Relaxed structures from a DFT study of the etch step CCl4(g) → CCl3 (on 3 W) + Cl (on 3 W) (CCl4 breaking its C-Cl bond) on bare WC(0001), ending in W

They can include metastable forms and reference structures, such as a clean host or a free molecule. Learned potentials proposed many of the starting structures, and made any amorphous part.

A slab (C36W48), relaxed in r2SCAN+rVV10 with the first 36 atoms held:
84
Lattice="10.0706 0 0 -5.0353 8.7213 0 0 0 27.5" pbc="T T F"
W 0 0 6
W 5.035 0 6
W 2.518 1.454 6
W 7.553 1.454 6
W 0 2.907 6
W 5.035 2.907 6
W -2.518 4.361 6
W 2.518 4.361 6
W 0 5.814 6
W 5.035 5.814 6
W -2.518 7.268 6
W 2.518 7.268 6
C 1.679 0 7.416
C 6.714 0 7.416
C -0.839 1.454 7.416
C 4.196 1.454 7.416
C 1.679 2.907 7.416
C 6.714 2.907 7.416
C -0.839 4.361 7.416
C 4.196 4.361 7.416
C -3.357 5.814 7.416
C 1.679 5.814 7.416
C -0.839 7.268 7.416
C 4.196 7.268 7.416
W 0 0 8.833
W 5.035 0 8.833
W 2.518 1.454 8.833
W 7.553 1.454 8.833
W 0 2.907 8.833
W 5.035 2.907 8.833
W -2.518 4.361 8.833
W 2.518 4.361 8.833
W 0 5.814 8.833
W 5.035 5.814 8.833
W -2.518 7.268 8.833
W 2.518 7.268 8.833
C 1.679 -0.001 10.252
C 6.714 0 10.253
C -0.839 1.454 10.253
C 4.196 1.453 10.253
C 1.679 2.907 10.253
C 6.714 2.908 10.253
C -0.84 4.36 10.253
C 4.196 4.36 10.253
C -3.358 5.814 10.253
C 1.679 5.815 10.253
C -0.839 7.267 10.253
C 4.196 7.268 10.253
W 0 0 11.669
W 5.035 0 11.669
W 2.518 1.454 11.669
W 7.553 1.454 11.669
W 0 2.907 11.67
W 5.036 2.907 11.67
W -2.518 4.361 11.67
W 2.517 4.361 11.669
W 0 5.814 11.67
W 5.035 5.814 11.67
W -2.518 7.268 11.669
W 2.518 7.268 11.669
C 6.715 0 13.104
C -0.839 1.454 13.105
C 4.196 1.454 13.104
C 1.679 2.907 13.103
C 6.713 2.907 13.105
C -0.84 4.361 13.104
C 4.196 4.361 13.104
C -3.356 5.814 13.104
C 1.678 5.814 13.104
C -0.839 7.268 13.104
C 4.195 7.269 13.104
C -3.357 8.72 13.104
W 0 0 14.46
W 5.036 0 14.459
W 2.518 1.453 14.459
W 7.553 1.453 14.459
W 0 2.907 14.459
W 5.035 2.907 14.46
W -2.518 4.361 14.459
W 2.518 4.361 14.459
W 0 5.814 14.46
W 5.036 5.814 14.459
W -2.518 7.268 14.459
W 2.517 7.268 14.459

A slab (C37Cl4W48), relaxed in r2SCAN+rVV10 with the first 36 atoms held:
89
Lattice="10.0706 0 0 -5.0353 8.7213 0 0 0 27.5" pbc="T T F"
W 0 0 6
W 5.035 0 6
W 2.518 1.454 6
W 7.553 1.454 6
W 0 2.907 6
W 5.035 2.907 6
W -2.518 4.361 6
W 2.518 4.361 6
W 0 5.814 6
W 5.035 5.814 6
W -2.518 7.268 6
W 2.518 7.268 6
C 1.679 0 7.416
C 6.714 0 7.416
C -0.839 1.454 7.416
C 4.196 1.454 7.416
C 1.679 2.907 7.416
C 6.714 2.907 7.416
C -0.839 4.361 7.416
C 4.196 4.361 7.416
C -3.357 5.814 7.416
C 1.679 5.814 7.416
C -0.839 7.268 7.416
C 4.196 7.268 7.416
W 0 0 8.833
W 5.035 0 8.833
W 2.518 1.454 8.833
W 7.553 1.454 8.833
W 0 2.907 8.833
W 5.035 2.907 8.833
W -2.518 4.361 8.833
W 2.518 4.361 8.833
W 0 5.814 8.833
W 5.035 5.814 8.833
W -2.518 7.268 8.833
W 2.518 7.268 8.833
C 6.714 0 10.25
C -0.839 1.453 10.251
C 4.196 1.454 10.251
C 1.678 2.907 10.25
C 6.714 2.909 10.252
C -0.841 4.362 10.252
C 4.198 4.362 10.252
C -3.357 5.814 10.256
C 1.678 5.814 10.251
C -0.841 7.267 10.252
C 4.198 7.266 10.252
C -3.356 8.719 10.252
W 2.517 1.451 11.667
W 7.553 1.456 11.667
W -0.002 2.909 11.667
W 5.037 2.91 11.669
W -2.519 4.363 11.674
W 2.52 4.362 11.667
W -0.003 5.814 11.669
W 5.038 5.814 11.675
W -2.519 7.265 11.674
W 2.52 7.267 11.667
W -5.034 8.719 11.669
W -0.002 8.72 11.667
C 6.714 0 13.093
C -0.841 1.456 13.095
C 4.195 1.451 13.094
C 1.678 2.908 13.093
C 6.719 2.918 13.106
C -0.852 4.361 13.106
C 4.203 4.372 13.107
C -3.357 5.814 13.131
C 1.682 5.814 13.095
C -0.852 7.267 13.105
C 4.203 7.257 13.106
C -3.351 8.71 13.105
W -0.015 0.026 14.445
W 5.02 2.881 14.446
W 0.03 5.814 14.445
W 7.544 1.445 14.452
W 2.509 1.462 14.451
W 0.011 2.911 14.452
W -2.506 4.342 14.515
W 2.514 4.35 14.452
W 5.013 5.813 14.515
W -2.507 7.287 14.513
W 2.515 7.28 14.452
W 0.012 8.718 14.451
Cl -2.471 4.298 17
Cl 4.957 5.809 16.999
Cl -2.481 7.343 16.997
C -3.353 5.816 17.709
Cl -3.352 5.819 19.434
